Relaxed point defects in SiCo5 (P4/mmm)

Each is one defect in a periodic cell, named by the atoms that it adds and removes. Nearby atoms may have rearranged, and its site needn't be the most stable one. Unless it was free, the lattice is the bulk crystal's, which may come from another functional.

One interstitial H atom (Co50HSi10, net moment 72.7 μB), relaxed in r2SCAN with the lattice free:
61
Lattice="7.0352 -3.5176 0 3.5176 7.0352 0 0 0 10.4045" pbc="T T T"
Si 0.039 0.028 1.643
Si 3.493 0.038 1.643
Si 7.064 -0.036 1.643
Si 3.482 3.492 1.643
Co 5.266 -1.754 1.709
Co 5.291 1.756 1.709
Co 8.8 1.773 1.709
Si 7.037 3.519 1.678
Co 5.275 5.265 1.709
Co 1.761 1.76 1.751
Co 5.278 0.001 3.449
Co 3.52 5.278 3.449
Co 3.515 -1.754 3.456
Co 7.035 -1.758 3.465
Co 1.761 -0.001 3.465
Co 3.522 1.76 3.465
Co 7.042 1.756 3.456
Co 1.761 3.521 3.465
Co 5.274 3.514 3.456
Co 8.8 3.524 3.456
Co 5.275 -1.756 5.194
Co 0.003 0.001 5.194
Co 3.52 0.003 5.194
Co 7.037 0 5.194
Co 1.761 1.76 5.194
Co 5.282 1.758 5.194
Co 8.798 1.764 5.194
Co 3.518 3.519 5.194
Co 7.037 3.519 5.194
Co 5.277 5.274 5.194
Co 3.515 -1.754 6.931
Co 7.035 -1.758 6.922
Co 1.761 -0.001 6.922
Co 5.278 0.001 6.938
Co 3.522 1.76 6.922
Co 7.042 1.756 6.931
Co 1.761 3.521 6.922
Co 5.274 3.514 6.931
Co 8.8 3.524 6.931
Co 3.52 5.278 6.938
Co 1.761 1.76 8.637
Co 5.266 -1.754 8.678
Si 0.039 0.028 8.744
Si 3.493 0.038 8.744
Si 7.064 -0.036 8.744
Co 5.291 1.756 8.678
Co 8.8 1.773 8.678
Si 3.482 3.492 8.744
Si 7.037 3.519 8.709
Co 5.275 5.265 8.678
Co 7.021 -1.768 10.396
Co 1.771 -0.015 10.396
Co 5.278 0.001 10.396
Co 8.785 0.017 10.396
H 1.761 1.76 10.396
Co 3.536 1.771 10.396
Co 7.038 1.77 10.396
Co 5.288 3.518 10.396
Co 8.787 3.519 10.396
Co 3.52 5.278 10.396
Co 7.037 5.268 10.396
